Relaxed structures: P-3m1 BaMg2As2(0001) on P63/mmc MoSe2(0001)

4 cells of BaMg2As2(0001) on 7 of MoSe2(0001), with [2-1-10] along [5-4-10]; the film is strained by −2.0% and −2.0% in the plane and +1.3% along its normal. The learned potential PET-MAD placed the film on the substrate, for up to three pairs of terminations. DFT then relaxed up to 6 Å on each side of the interface, with the rest of the substrate held and the rest of the film rigid, and the same atoms of each slab alone.

The interface (24 As, 12 Ba, 24 Mg, 28 Mo and 56 Se atoms), relaxed in r2SCAN+rVV10:
144
Lattice="-1.655 8.5995 0 -6.6199 -5.733 0 0 0 60.48" pbc="T T F"
Se -6.615 -1.911 6.644
Se -3.305 -1.911 6.644
Se -4.96 0.955 6.644
Se -1.65 0.955 6.644
Se -6.615 3.822 6.644
Se -3.305 3.822 6.644
Se -1.65 6.688 6.644
Mo -6.617 -3.823 8.298
Mo -4.962 -0.956 8.298
Mo -1.652 -0.956 8.298
Mo -6.617 1.91 8.298
Mo -3.307 1.91 8.298
Mo -4.962 4.777 8.298
Mo -1.652 4.777 8.298
Se -6.617 -1.912 9.947
Se -3.307 -1.912 9.947
Se -4.962 0.954 9.947
Se -1.653 0.954 9.947
Se -6.617 3.821 9.947
Se -3.308 3.821 9.947
Se -1.653 6.687 9.947
Se -6.62 -3.822 13.232
Se -4.965 -0.955 13.232
Se -1.655 -0.956 13.232
Se -6.62 1.911 13.232
Se -3.31 1.911 13.232
Se -4.965 4.777 13.232
Se -1.655 4.777 13.232
Mo -6.62 -1.911 14.891
Mo -3.31 -1.911 14.891
Mo -4.965 0.956 14.891
Mo -1.655 0.955 14.891
Mo -6.62 3.822 14.891
Mo -3.31 3.822 14.891
Mo -1.655 6.689 14.891
Se -6.62 -3.822 16.551
Se -4.965 -0.955 16.551
Se -1.655 -0.956 16.551
Se -6.62 1.911 16.551
Se -3.31 1.911 16.551
Se -4.965 4.777 16.551
Se -1.655 4.777 16.551
Se -6.62 -1.911 19.795
Se -3.31 -1.911 19.795
Se -4.965 0.956 19.795
Se -1.655 0.955 19.795
Se -6.62 3.822 19.795
Se -3.31 3.822 19.795
Se -1.655 6.689 19.795
Mo -6.62 -3.822 21.454
Mo -4.965 -0.955 21.454
Mo -1.655 -0.956 21.454
Mo -6.62 1.911 21.454
Mo -3.31 1.911 21.454
Mo -4.965 4.777 21.454
Mo -1.655 4.777 21.454
Se -6.62 -1.911 23.114
Se -3.31 -1.911 23.114
Se -4.965 0.956 23.114
Se -1.655 0.955 23.114
Se -6.62 3.822 23.114
Se -3.31 3.822 23.114
Se -1.655 6.689 23.114
Se -6.606 -3.819 26.349
Se -4.961 -0.946 26.314
Se -3.3 1.923 26.34
Se -4.96 4.783 26.339
Se -1.655 4.79 26.341
Se -1.647 -0.934 26.35
Se -6.626 1.917 26.351
Mo -6.606 -1.898 27.982
Mo -3.314 -1.895 27.981
Mo -4.961 0.953 27.983
Mo -1.651 0.98 28.009
Mo -6.601 3.827 28.008
Mo -3.306 3.831 27.997
Mo -1.662 6.689 28.011
Se -4.96 -0.947 29.63
Se -6.591 -3.799 29.663
Se -1.672 -0.932 29.662
Se -6.614 1.897 29.663
Se -3.32 1.919 29.663
Se -4.954 4.803 29.661
Se -1.643 4.775 29.663
Mg -5.767 -3.295 32.457
Mg -2.397 -0.428 32.454
Mg -6.565 1.058 32.454
Mg -3.25 3.894 32.466
As -4.909 -0.887 33.128
As -1.615 1.972 33.166
As -5.734 3.429 33.165
As -2.412 6.271 33.176
Ba -6.562 -5.659 35.341
Ba -3.249 -2.787 35.338
Ba -7.383 -1.365 35.339
Ba -4.087 1.506 35.339
As -5.733 -3.269 37.489
As -2.423 -0.403 37.489
As -6.561 1.031 37.489
As -3.251 3.897 37.489
Mg -4.906 -0.88 38.3
Mg -1.596 1.986 38.3
Mg -5.734 3.419 38.3
Mg -2.424 6.286 38.3
Mg -5.734 -3.271 40.203
Mg -2.424 -0.404 40.203
Mg -6.561 1.029 40.203
Mg -3.251 3.896 40.203
As -4.905 -0.881 41.014
As -1.595 1.985 41.014
As -5.733 3.419 41.014
As -2.423 6.285 41.014
Ba -6.561 -5.658 43.165
Ba -3.251 -2.792 43.165
Ba -7.388 -1.359 43.165
Ba -4.078 1.508 43.165
As -5.733 -3.269 45.315
As -2.423 -0.403 45.315
As -6.561 1.031 45.315
As -3.251 3.897 45.315
Mg -4.906 -0.88 46.126
Mg -1.596 1.986 46.126
Mg -5.734 3.419 46.126
Mg -2.424 6.286 46.126
Mg -5.734 -3.271 48.029
Mg -2.424 -0.404 48.029
Mg -6.561 1.029 48.029
Mg -3.251 3.896 48.029
As -4.905 -0.881 48.84
As -1.595 1.985 48.84
As -5.733 3.419 48.84
As -2.423 6.285 48.84
Ba -6.558 -5.655 50.977
Ba -3.248 -2.789 50.977
Ba -7.386 -1.356 50.977
Ba -4.076 1.511 50.977
As -5.735 -3.272 53.199
As -2.425 -0.406 53.199
As -6.562 1.027 53.199
As -3.252 3.894 53.199
Mg -4.909 -0.882 53.816
Mg -1.599 1.985 53.816
Mg -5.736 3.418 53.816
Mg -2.426 6.285 53.816

The strained slab of P-3m1 BaMg2As2(0001) alone (24 As, 12 Ba and 24 Mg atoms), relaxed in r2SCAN+rVV10:
60
Lattice="-1.655 8.5995 0 -6.6199 -5.733 0 0 0 34.56" pbc="T T F"
Mg -5.732 -3.271 6.634
Mg -2.422 -0.404 6.634
Mg -6.559 1.029 6.634
Mg -3.25 3.895 6.634
As -4.904 -0.882 7.244
As -1.595 1.984 7.244
As -5.732 3.418 7.244
As -2.422 6.284 7.244
Ba -6.557 -5.655 9.459
Ba -3.246 -2.789 9.458
Ba -7.383 -1.356 9.457
Ba -4.075 1.511 9.461
As -5.727 -3.266 11.605
As -2.417 -0.399 11.605
As -6.555 1.034 11.605
As -3.245 3.9 11.605
Mg -4.9 -0.877 12.416
Mg -1.59 1.989 12.416
Mg -5.728 3.422 12.416
Mg -2.418 6.289 12.416
Mg -5.728 -3.268 14.319
Mg -2.418 -0.401 14.319
Mg -6.555 1.032 14.319
Mg -3.245 3.899 14.319
As -4.899 -0.878 15.13
As -1.589 1.988 15.13
As -5.727 3.422 15.13
As -2.417 6.288 15.13
Ba -6.555 -5.655 17.281
Ba -3.245 -2.789 17.281
Ba -7.382 -1.355 17.281
Ba -4.072 1.511 17.281
As -5.727 -3.266 19.431
As -2.417 -0.399 19.431
As -6.555 1.034 19.431
As -3.245 3.9 19.431
Mg -4.9 -0.877 20.242
Mg -1.59 1.989 20.242
Mg -5.728 3.422 20.242
Mg -2.418 6.289 20.242
Mg -5.728 -3.268 22.145
Mg -2.418 -0.401 22.145
Mg -6.555 1.032 22.145
Mg -3.245 3.899 22.145
As -4.899 -0.878 22.956
As -1.589 1.988 22.956
As -5.727 3.422 22.956
As -2.417 6.288 22.956
Ba -6.552 -5.652 25.094
Ba -3.242 -2.786 25.094
Ba -7.379 -1.352 25.094
Ba -4.069 1.514 25.094
As -5.728 -3.269 27.315
As -2.418 -0.403 27.315
As -6.556 1.03 27.315
As -3.246 3.897 27.315
Mg -4.903 -0.878 27.932
Mg -1.593 1.988 27.932
Mg -5.73 3.421 27.932
Mg -2.42 6.288 27.932
